Relaxed surfaces of CaPtSn2 (Immm)

Miller indices refer to the conventional cell with roughly a = 4.7 Å, b = 9.7 Å, c = 17.4 Å. A slab's termination, or an adsorbate's site, needn't be the most stable one. Unless it was free, the lattice is the bulk crystal's, which may come from another functional.

A (105) slab (16 Ca, 16 Pt and 32 Sn atoms), relaxed in r2SCAN:
64
Lattice="9.5507 0 0 -4.7754 14.5501 0 0 0 24.7245" pbc="T T F"
Sn 4.775 9.45 7.938
Sn 4.775 4.667 8.036
Ca 4.775 1.39 8.144
Pt 2.45 3.577 8.063
Pt 7.101 3.577 8.063
Sn 0 9.666 8.092
Sn -1.521 12.922 8.07
Sn 1.521 12.922 8.07
Sn 1.488 1.163 8.174
Sn 8.063 1.163 8.174
Sn 0 4.45 8.197
Ca 4.775 12.725 8.195
Ca 2.462 6.944 8.526
Ca 7.089 6.944 8.526
Pt -2.486 10.523 8.775
Pt 2.486 10.523 8.775
Pt -2.346 14.37 10.334
Pt 2.346 14.37 10.334
Sn 4.775 5.894 10.654
Sn 0 5.958 10.718
Sn -1.517 9.111 10.858
Sn 1.517 9.111 10.858
Ca 2.499 3.318 10.951
Ca 7.052 3.318 10.951
Sn -3.295 11.998 10.969
Ca 0 11.957 10.956
Sn 3.295 11.998 10.969
Sn 0 0.603 11.094
Ca 4.775 9.084 11.139
Sn 4.775 0.544 11.26
Pt 2.426 6.742 11.701
Pt 7.125 6.742 11.701
Pt -2.349 10.612 13.024
Pt 2.349 10.612 13.024
Sn 4.775 2.26 13.464
Sn 0 2.201 13.63
Ca 0 8.271 13.585
Sn -1.48 5.356 13.756
Sn 1.48 5.356 13.756
Ca 4.775 5.397 13.768
Ca -2.277 14.037 13.774
Ca 2.277 14.037 13.774
Sn 3.258 8.243 13.867
Sn 6.293 8.243 13.867
Sn 4.775 11.397 14.006
Sn 0 11.46 14.07
Pt 2.43 2.985 14.39
Pt 7.121 2.985 14.39
Pt 2.289 6.832 15.95
Pt 7.261 6.832 15.95
Ca -2.314 10.411 16.198
Ca 2.314 10.411 16.198
Ca 0 4.629 16.529
Sn 4.775 12.905 16.527
Ca 4.775 1.415 16.58
Sn 1.488 1.641 16.551
Sn 8.063 1.641 16.551
Sn 4.775 7.688 16.632
Sn 3.255 4.432 16.654
Sn 6.296 4.432 16.654
Sn 0 12.688 16.689
Pt -2.325 13.778 16.662
Pt 2.325 13.778 16.662
Sn 0 7.905 16.787

A (105) slab (16 Ca, 16 Pt and 32 Sn atoms), relaxed in r2SCAN:
64
Lattice="9.5507 0 0 -4.7754 14.5501 0 0 0 26.7321" pbc="T T F"
Sn 0.062 2.859 7.636
Sn 4.778 3.203 7.745
Sn 6.314 6.063 7.814
Sn 3.313 6.163 7.778
Ca 0.026 6.099 8.07
Ca 7.381 0.501 8.272
Pt 7.269 3.57 8.63
Pt 2.318 3.736 8.586
Pt -2.358 7.4 9.998
Pt 2.399 7.431 10
Sn 4.792 13.409 10.114
Sn 4.803 8.396 10.185
Sn -0.027 13.654 10.348
Sn 0.009 8.473 10.393
Sn 3.219 2.086 10.511
Ca -0.003 2.078 10.749
Sn 6.207 2.181 10.689
Sn -1.453 5.055 10.73
Sn 1.476 5.085 10.739
Ca 4.755 5.101 10.729
Ca -2.523 10.833 10.814
Ca 2.535 10.797 10.819
Pt 2.448 14.246 11.236
Pt -2.47 14.188 11.296
Pt 2.445 3.649 12.742
Pt 7.113 3.675 12.782
Sn 4.784 9.543 12.893
Sn -0.007 9.685 12.983
Sn -1.478 12.83 13.339
Sn 1.493 12.843 13.305
Ca 4.801 12.816 13.31
Sn 1.478 1.244 13.393
Sn 8.057 1.231 13.428
Ca 4.75 1.258 13.422
Ca 2.437 7.041 13.376
Ca 7.114 7.033 13.356
Sn 0.007 4.389 13.749
Sn 4.767 4.531 13.839
Pt 2.438 10.399 13.95
Pt -2.445 10.425 13.99
Pt -2.305 14.436 15.437
Pt 2.327 14.378 15.496
Ca 2.523 3.241 15.918
Ca 7.016 3.277 15.913
Sn -1.476 8.989 15.993
Sn 1.453 9.019 16.002
Ca 4.796 8.973 16.003
Sn 3.344 11.893 16.043
Ca 0.003 11.996 15.983
Sn -3.219 11.988 16.221
Sn -0.009 5.601 16.339
Sn 0.027 0.42 16.384
Sn 4.747 5.678 16.547
Sn 4.758 0.665 16.618
Pt 7.152 6.643 16.732
Pt 2.358 6.674 16.735
Pt -2.318 10.338 18.146
Pt 2.282 10.504 18.102
Ca 2.17 13.573 18.46
Ca -0.026 7.975 18.662
Sn 3.237 8.011 18.918
Sn 6.238 7.911 18.955
Sn 4.773 10.871 18.987
Sn -0.062 11.215 19.097

A (103) slab (12 Ca, 12 Pt and 24 Sn atoms), relaxed in r2SCAN:
48
Lattice="9.5507 0 0 -4.7754 11.1469 0 0 0 25.2326" pbc="T T F"
Sn 3.281 2.821 7.519
Sn 6.27 2.821 7.519
Ca 0 2.805 7.711
Sn 4.775 10.635 8.069
Sn 0 11.088 8.154
Pt 2.274 0.588 8.8
Pt 7.277 0.588 8.8
Sn 4.775 5.757 9.201
Pt 2.395 4.694 9.278
Pt 7.156 4.694 9.278
Ca -2.484 8.24 9.269
Ca 2.484 8.24 9.269
Sn 0 5.782 9.502
Sn 1.473 2.572 10.514
Sn 8.078 2.572 10.514
Ca 4.775 2.668 10.58
Sn -1.51 10.918 11.138
Sn 1.51 10.918 11.138
Ca 4.775 10.818 11.268
Sn 4.775 7.564 11.534
Sn 0 7.714 11.651
Pt -2.441 8.709 12.379
Pt 2.441 8.709 12.379
Ca 2.423 5.263 12.616
Ca 7.127 5.263 12.616
Pt 2.441 1.816 12.853
Pt 7.11 1.816 12.853
Sn 0 2.811 13.581
Sn 4.775 2.961 13.699
Ca 0 10.855 13.964
Sn -3.265 10.755 14.094
Sn 3.265 10.755 14.094
Ca 4.775 7.857 14.653
Sn -1.473 7.953 14.719
Sn 1.473 7.953 14.719
Sn 0 4.743 15.731
Ca 2.484 2.285 15.964
Ca 7.067 2.285 15.964
Sn 4.775 4.768 16.031
Pt -2.395 5.832 15.954
Pt 2.395 5.832 15.954
Pt -2.274 9.937 16.432
Pt 2.274 9.937 16.432
Sn 4.775 10.584 17.079
Sn 0 11.037 17.163
Ca 0 7.72 17.521
Sn -3.281 7.705 17.714
Sn 3.281 7.705 17.714

A (001) slab (16 Ca, 16 Pt and 32 Sn atoms), relaxed in r2SCAN:
64
Lattice="9.3517 0 0 0 9.5507 0 0 0 32.3474" pbc="T T F"
Ca 0 2.274 8.013
Ca 0 7.276 8.013
Sn 2.117 0 8.79
Sn 7.234 0 8.79
Sn 2.012 4.775 9.001
Sn 7.34 4.775 9.001
Pt 2.311 2.311 10.106
Pt 7.041 2.311 10.106
Pt 2.311 7.24 10.106
Pt 7.041 7.24 10.106
Ca 4.676 0 10.759
Sn 4.676 3.285 10.806
Sn 4.676 6.266 10.806
Sn 0 3.297 11.043
Sn 0 6.254 11.043
Ca 0 0 11.193
Ca 2.395 4.775 12.624
Ca 6.957 4.775 12.624
Sn 2.379 1.479 12.735
Sn 6.972 1.479 12.735
Sn 2.379 8.071 12.735
Sn 6.972 8.071 12.735
Pt 0 2.396 13.605
Pt 4.676 2.45 13.591
Pt 4.676 7.101 13.591
Pt 0 7.154 13.605
Sn 4.676 0 14.699
Sn 0 0 14.768
Sn 0 4.775 14.8
Sn 4.676 4.775 14.8
Ca 2.289 2.525 16.174
Ca 7.063 2.525 16.174
Ca 2.289 7.026 16.174
Ca 7.063 7.026 16.174
Sn 0 4.775 17.547
Sn 4.676 4.775 17.547
Sn 0 0 17.58
Sn 4.676 0 17.648
Pt 0 2.396 18.743
Pt 0 7.154 18.743
Pt 4.676 2.45 18.756
Pt 4.676 7.101 18.756
Sn 2.379 1.479 19.612
Sn 6.972 1.479 19.612
Sn 2.379 8.071 19.612
Sn 6.972 8.071 19.612
Ca 2.395 4.775 19.723
Ca 6.957 4.775 19.723
Ca 0 0 21.155
Sn 0 3.297 21.304
Sn 0 6.254 21.304
Sn 4.676 3.285 21.541
Sn 4.676 6.266 21.541
Ca 4.676 0 21.588
Pt 2.311 2.311 22.241
Pt 7.041 2.311 22.241
Pt 2.311 7.24 22.241
Pt 7.041 7.24 22.241
Sn 2.012 4.775 23.346
Sn 7.34 4.775 23.346
Sn 2.117 0 23.557
Sn 7.234 0 23.557
Ca 0 2.274 24.334
Ca 0 7.276 24.334

A (101) slab (12 Ca, 12 Pt and 24 Sn atoms), relaxed in r2SCAN with the first 18 atoms held:
48
Lattice="9.5507 0 0 -4.7754 8.9736 0 0 0 28.5631" pbc="T T F"
Ca -2.521 7.755 12.024
Ca 2.521 7.755 12.024
Sn 3.283 2.099 12.92
Sn 6.268 2.099 12.92
Ca 0 2.193 12.945
Pt -2.419 4.661 13.611
Pt 2.419 4.661 13.611
Sn 0 5.761 13.908
Sn 4.775 5.819 13.923
Sn 4.775 8.473 14.64
Sn 0 8.531 14.655
Pt 2.356 0.658 14.952
Pt 7.195 0.658 14.952
Ca 4.775 3.126 15.618
Sn -1.492 3.22 15.643
Sn 1.492 3.22 15.643
Ca -2.521 6.537 16.539
Ca 2.521 6.537 16.539
Sn 3.338 3.438 8.229
Ca -2.333 8.9 8.188
Sn 6.321 3.581 8.298
Ca 0.035 3.608 8.496
Sn 4.725 6.988 8.972
Sn 0.136 6.978 9.159
Pt 2.46 5.785 9.294
Pt -2.378 6.052 9.26
Sn -0.067 0.72 10.081
Sn 4.874 0.868 10.171
Pt 2.377 1.906 10.392
Pt 7.221 2.064 10.407
Ca 4.762 4.393 11.092
Sn 1.464 4.377 11.189
Sn -1.47 4.514 11.161
Sn 6.245 0.805 17.403
Sn 3.311 0.942 17.374
Ca 0.013 0.926 17.471
Pt 7.105 3.255 18.156
Pt 2.398 3.413 18.171
Sn -0.099 4.451 18.392
Sn 4.842 4.599 18.482
Pt 2.378 8.24 19.303
Pt -2.46 8.507 19.269
Sn -0.136 7.314 19.404
Sn 4.825 7.305 19.591
Ca 4.74 1.711 20.067
Sn 8.005 1.738 20.265
Sn 1.437 1.881 20.334
Ca 2.333 5.392 20.375
